Relaxed point defects in Cd2CoRh4SiB2 (P4/mbm)

Each is one defect in a periodic cell, named by the atoms that it adds and removes. Nearby atoms may have rearranged, and its site needn't be the most stable one. Unless it was free, the lattice is the bulk crystal's, which may come from another functional.

One interstitial H atom (B12Cd12Co6HRh24Si6, net moment 2.7 μB), relaxed in r2SCAN with the lattice free:
61
Lattice="0 0 8.5898 9.3356 0.0263 0 0.0263 9.3356 0" pbc="T T T"
Co 4.675 0.02 1.429
Rh 7.343 0.636 1.429
Rh 0.621 2.019 1.425
Rh 5.291 2.687 1.429
Rh 2.676 4.074 1.425
Rh 6.701 5.301 1.425
Rh 4.086 6.688 1.429
Rh 8.756 7.356 1.425
Rh 2.034 8.74 1.429
Co 0.021 4.674 1.582
Si 0.008 0.007 2.861
B 5.75 1.095 2.86
Cd 3.045 1.65 2.857
Cd 7.703 3.047 2.866
B 1.105 3.59 2.886
Si 4.688 4.688 2.861
B 8.271 5.786 2.886
Cd 1.674 6.328 2.866
Cd 6.332 7.725 2.857
B 3.627 8.281 2.86
Co 4.675 0.02 4.29
Rh 7.341 0.641 4.29
Rh 0.633 1.999 4.29
Rh 5.296 2.685 4.29
Rh 2.696 4.063 4.29
Co 0.021 4.674 4.29
Rh 6.681 5.313 4.29
Rh 4.081 6.69 4.29
Rh 8.744 7.376 4.29
Rh 2.036 8.734 4.29
Si 0.008 0.007 5.718
B 5.75 1.095 5.72
Cd 3.045 1.65 5.723
Cd 7.703 3.047 5.714
B 1.105 3.59 5.693
Si 4.688 4.688 5.718
B 8.271 5.786 5.693
Cd 1.674 6.328 5.714
Cd 6.332 7.725 5.723
B 3.627 8.281 5.72
Co 0.021 4.674 6.997
Co 4.675 0.02 7.151
Rh 7.343 0.635 7.151
Rh 0.621 2.019 7.155
Rh 5.291 2.687 7.151
Rh 2.676 4.074 7.155
Rh 6.701 5.301 7.155
Rh 4.086 6.688 7.151
Rh 8.756 7.356 7.155
Rh 2.034 8.74 7.151
Si 0.008 0.007 8.585
B 5.748 1.092 8.585
Cd 3.05 1.645 8.585
Cd 7.682 3.027 8.585
B 1.157 3.538 8.585
H 0.021 4.674 8.585
Si 4.688 4.688 8.585
B 8.22 5.837 8.585
Cd 1.695 6.348 8.585
Cd 6.327 7.73 8.585
B 3.629 8.283 8.585
